Relaxed surfaces of SiGe3O8 (P-421m)

Miller indices refer to the conventional cell with roughly a = 4.3 Å, c = 11.2 Å. A slab's termination, or an adsorbate's site, needn't be the most stable one. Unless it was free, the lattice is the bulk crystal's, which may come from another functional.

A (100) slab (18 Ge, 48 O and 6 Si atoms), relaxed in r2SCAN:
72
Lattice="4.3528 0 0 0 11.2977 0 0 0 26.4914" pbc="T T F"
O 3.683 3.482 6.819
O 3.669 6.389 6.787
O 3.804 0.587 6.908
O 3.703 9.326 6.931
Ge 4.207 4.942 7.739
Ge 4.247 2.061 7.814
Ge 4.202 7.822 7.76
Si 4.249 10.61 7.926
O 0.945 3.49 8.542
O 0.941 6.379 8.512
O 0.919 9.285 8.591
O 0.96 0.624 8.662
O 3.046 4.929 9.146
O 3.023 2.012 9.191
O 3.041 7.809 9.169
O 3.061 10.671 9.179
Si 2.139 0.677 9.99
Ge 2.136 3.481 9.963
Ge 2.126 6.365 9.95
Ge 2.133 9.244 9.995
O 1.32 2.019 10.799
O 1.274 4.927 10.79
O 1.281 7.8 10.81
O 1.29 10.671 10.846
O 3.461 0.627 11.316
O 3.46 3.489 11.314
O 3.449 6.372 11.313
O 3.487 9.286 11.345
Ge 4.309 4.934 12.148
Ge 4.317 2.049 12.156
Ge 4.311 7.815 12.156
Si 4.319 10.625 12.165
O 0.826 0.628 13.009
O 0.815 3.491 12.989
O 0.817 6.371 12.993
O 0.793 9.283 12.975
O 2.969 2.014 13.517
O 2.993 4.927 13.498
O 2.991 7.807 13.502
O 3.003 10.67 13.483
Si 2.143 0.672 14.327
Ge 2.134 3.483 14.335
Ge 2.133 6.363 14.343
Ge 2.141 9.249 14.335
O 1.311 2.012 15.146
O 1.273 4.926 15.179
O 1.283 7.809 15.177
O 1.284 10.671 15.175
O 3.467 0.627 15.646
O 3.458 3.497 15.682
O 3.451 6.371 15.702
O 3.496 9.279 15.693
Ge 4.31 2.054 16.496
Ge 4.303 4.933 16.541
Ge 4.312 7.817 16.529
Si 4.315 10.621 16.502
O 0.884 0.627 17.312
O 0.864 3.489 17.322
O 0.87 6.369 17.345
O 0.847 9.286 17.3
O 3.137 10.674 17.83
O 3.095 2.013 17.901
O 3.122 7.807 17.949
O 3.117 4.919 17.979
Si 2.072 0.687 18.565
Ge 2.025 3.475 18.731
Ge 2.07 9.237 18.678
Ge 2.031 6.355 18.753
O 1.527 1.972 19.56
O 1.627 10.71 19.584
O 1.493 4.909 19.704
O 1.507 7.816 19.672

A (110) slab (24 Ge, 64 O and 8 Si atoms), relaxed in r2SCAN:
96
Lattice="6.1558 0 0 0 11.2977 0 0 0 25.5511" pbc="T T F"
O 1.539 3.471 6.841
O 1.539 6.381 6.808
O 1.539 9.325 6.939
O 1.539 0.603 6.954
Ge 1.539 2.06 7.945
Ge 1.539 4.935 7.867
Ge 1.539 7.818 7.878
O 3.471 4.92 7.986
O 5.763 4.92 7.986
O 3.47 7.808 8.005
O 5.763 7.808 8.005
Si 1.539 10.619 8.022
O 3.499 2.003 8.07
O 5.735 2.003 8.07
O 3.472 10.685 8.067
O 5.761 10.685 8.067
Ge 4.617 3.473 8.303
Ge 4.617 6.364 8.288
Ge 4.617 9.249 8.319
Si 4.617 0.68 8.389
O 1.539 3.494 9.272
O 1.539 6.372 9.252
O 1.539 9.278 9.276
O 1.539 0.628 9.357
O 4.617 0.631 10.079
O 4.617 3.489 10.095
O 4.617 6.372 10.078
O 4.617 9.28 10.124
Si 1.539 0.67 11.111
Ge 1.539 3.477 11.104
Ge 1.539 6.366 11.09
Ge 1.539 9.252 11.121
O 0.365 2.011 11.219
O 2.713 2.011 11.219
O 0.331 4.926 11.208
O 2.747 4.926 11.208
O 0.334 7.809 11.216
O 2.744 7.809 11.216
O 0.316 10.67 11.225
O 2.762 10.67 11.225
Ge 4.617 2.055 11.347
Ge 4.617 4.936 11.336
Ge 4.617 7.814 11.341
Si 4.617 10.62 11.323
O 4.617 0.62 12.482
O 4.617 3.492 12.496
O 4.617 6.372 12.497
O 4.617 9.289 12.452
O 1.539 0.62 13.069
O 1.539 3.492 13.055
O 1.539 6.372 13.054
O 1.539 9.289 13.099
Ge 1.539 2.055 14.204
Ge 1.539 4.936 14.215
Ge 1.539 7.814 14.21
Si 1.539 10.62 14.228
O 3.443 2.011 14.332
O 5.791 2.011 14.332
O 3.409 4.926 14.343
O 5.825 4.926 14.343
O 3.412 7.809 14.335
O 5.822 7.809 14.335
O 3.394 10.67 14.326
O 5.839 10.67 14.326
Si 4.617 0.67 14.44
Ge 4.617 3.477 14.447
Ge 4.617 9.252 14.43
Ge 4.617 6.366 14.461
O 1.539 9.28 15.427
O 1.539 0.631 15.472
O 1.539 3.489 15.456
O 1.539 6.372 15.473
O 4.617 0.628 16.194
O 4.617 3.494 16.28
O 4.617 6.372 16.299
O 4.617 9.278 16.275
Si 1.539 0.68 17.162
Ge 1.539 3.473 17.248
Ge 1.539 9.249 17.232
Ge 1.539 6.364 17.263
O 0.421 2.003 17.481
O 2.657 2.003 17.481
O 0.392 7.808 17.546
O 2.686 7.808 17.546
Si 4.617 10.619 17.529
O 0.394 10.685 17.484
O 2.684 10.685 17.484
Ge 4.617 2.06 17.606
O 0.393 4.92 17.566
O 2.685 4.92 17.566
Ge 4.617 4.935 17.684
Ge 4.617 7.818 17.673
O 4.617 0.603 18.597
O 4.617 9.325 18.612
O 4.617 3.471 18.71
O 4.617 6.381 18.743

A (101) slab (18 Ge, 48 O and 6 Si atoms), relaxed in r2SCAN:
72
Lattice="4.3528 0 0 0 12.1073 0 0 0 26.159" pbc="T T F"
O 2.719 3.328 6.814
O 1.227 0.357 7.171
O 3.858 10.465 7.369
Ge 2.096 1.804 7.487
O 2.882 6.041 7.832
O 0.874 7.854 7.83
Ge 2.297 4.432 8.248
Si 0.05 9.164 8.2
O 3.464 1.225 8.483
O 1.149 2.891 8.547
Ge 0.135 11.731 8.531
Ge 2.023 7.081 9.064
O 3.076 8.684 9.071
O 1.03 10.139 9.135
O 1.19 5.438 9.433
O 3.423 3.884 9.551
O 0.918 0.641 9.943
Ge 4.349 2.265 9.851
O 3.091 11.149 9.991
Si 2.235 9.615 10.351
O 1.299 8.091 10.535
O 3.488 6.619 10.567
Ge 4.33 4.997 10.788
O 3.048 1.765 11.04
O 0.852 3.33 11.096
Ge 2.214 0.095 11.25
O 3.499 9.085 11.509
O 1.389 10.564 11.564
Si 0.002 7.557 11.788
O 3.034 4.459 12.052
O 0.844 6.032 12.084
Ge 2.176 2.819 12.344
O 3.52 11.741 12.527
O 1.322 1.161 12.555
Ge 0.02 10.092 12.828
O 3.051 7.141 13.103
O 0.875 8.466 13.056
Ge 2.196 5.515 13.331
O 3.498 2.339 13.604
O 1.344 3.866 13.632
Ge 4.352 0.681 13.815
O 3.02 9.575 14.075
O 0.858 11.148 14.107
Si 2.178 8.051 14.371
O 3.565 5.043 14.595
O 1.322 6.523 14.65
Ge 0.038 3.405 14.909
O 3.028 0.17 15.063
O 0.871 1.736 15.119
Ge 2.153 10.61 15.371
O 3.475 7.516 15.624
O 1.311 8.989 15.591
Si 0.059 5.993 15.808
O 3.094 2.859 16.216
O 0.914 4.458 16.168
Ge 2.172 1.235 16.308
O 1.246 11.723 16.608
O 3.366 10.169 16.726
O 3.207 5.468 17.024
O 0.9 6.923 17.088
Ge 4.199 8.527 17.095
O 3.325 0.609 17.611
Ge 2.312 3.876 17.628
O 1.288 2.275 17.676
Ge 0.12 11.176 17.911
Si 2.227 6.444 17.959
O 3.05 7.753 18.329
O 0.706 9.567 18.327
Ge 4.272 1.696 18.672
O 1.682 5.142 18.79
O 3.404 3.143 18.988
O 0.543 0.172 19.345

A (201) slab (30 Ge, 80 O and 10 Si atoms), relaxed in r2SCAN:
120
Lattice="4.3528 0 0 0 23.0109 0 0 0 25.4257" pbc="T T F"
O 2.708 7.059 6.87
O 3.843 20.002 7.231
O 2.71 9.914 7.481
O 1.211 4.165 7.647
Ge 2.101 5.627 7.745
O 3.822 22.534 7.668
O 0.971 17.066 7.912
O 2.805 12.372 7.982
Ge 0.08 18.526 8.02
O 3.657 2.321 8.121
Ge 2.253 8.344 8.134
O 2.879 15.213 8.356
Si 4.294 21.149 8.466
O 1.164 6.868 8.651
Si 2.253 10.962 8.737
Ge 4.268 0.8 8.835
O 3.47 5.23 8.816
O 0.992 19.777 8.943
Ge 0.119 3.594 9.102
Ge 2.3 13.683 9.074
O 3.061 18.115 9.085
O 1.184 9.534 9.197
Ge 2.064 16.472 9.36
O 1.004 22.263 9.393
O 3.468 8.06 9.468
O 1.222 12.104 9.62
O 3.103 20.915 9.676
O 1.013 2.037 9.777
Ge 4.343 6.441 10
O 3.437 10.643 9.955
O 1.172 14.92 10.022
O 3.083 0.477 10.198
O 0.919 4.857 10.349
Ge 2.199 19.323 10.265
Si 4.352 9.208 10.505
O 3.429 13.423 10.482
O 3.114 3.355 10.642
O 1.273 17.748 10.615
Si 2.185 22.041 10.719
O 3.429 16.256 10.892
Ge 0.013 11.896 11.026
O 0.815 7.737 11.056
Ge 2.221 1.815 11.191
O 3.035 6.175 11.247
O 1.34 20.595 11.321
Ge 4.326 14.73 11.466
O 3.532 19.116 11.518
O 0.86 10.325 11.579
Ge 2.207 4.571 11.742
O 1.369 0.206 11.75
O 3.035 8.989 11.783
Ge 4.334 17.48 11.992
O 3.508 21.726 11.982
O 0.858 13.162 12.076
O 1.325 3.035 12.3
Ge 2.181 7.422 12.37
O 3.016 11.6 12.354
O 3.501 1.551 12.579
O 0.867 15.947 12.553
Si 0.017 20.285 12.578
O 1.324 5.838 12.847
Si 2.193 10.115 12.848
O 3.044 14.452 12.873
O 3.502 4.353 13.126
O 0.84 18.8 13.071
Ge 0.004 22.977 13.056
O 3.034 17.238 13.35
O 1.332 8.673 13.443
Ge 2.158 12.92 13.433
O 0.859 21.41 13.642
Ge 0.031 2.817 13.684
O 3.546 7.183 13.675
O 3.036 20.075 13.847
O 1.355 11.283 13.908
Ge 2.149 15.67 13.96
O 3.517 9.804 14.105
O 0.858 1.213 14.179
Ge 0.045 5.574 14.234
Ge 2.19 18.503 14.4
O 2.991 22.662 14.37
O 1.252 14.143 14.533
Si 0.008 8.358 14.707
O 0.938 4.034 14.784
O 3.449 12.651 14.811
O 1.253 16.977 14.944
Si 2.175 21.192 14.921
O 3.095 2.531 15.076
O 0.907 6.911 15.228
Ge 0.023 11.077 15.16
Ge 2.167 0.947 15.425
O 3.348 15.48 15.403
O 1.26 19.757 15.471
O 3.189 5.352 15.648
O 0.926 9.484 15.75
O 3.399 18.295 15.806
O 3.18 8.137 16.033
O 1.292 22.34 15.957
Ge 4.24 13.927 16.066
O 3.36 20.865 16.229
Ge 2.296 3.795 16.323
O 0.884 12.284 16.341
Ge 0.124 16.716 16.352
O 3.168 10.622 16.482
O 1.293 2.159 16.61
Ge 2.092 6.589 16.59
Si 0.077 19.437 16.689
O 3.34 0.521 16.775
Si 2.118 9.25 16.96
O 0.702 15.186 17.07
O 1.48 5.068 17.304
Ge 0.076 22.055 17.292
Ge 2.256 11.874 17.406
O 0.629 18.027 17.443
O 3.147 13.333 17.514
Ge 4.277 1.761 17.681
O 3.388 3.224 17.778
O 1.646 7.865 17.758
O 0.534 20.485 17.945
O 1.667 10.398 18.195
O 0.532 0.33 18.555
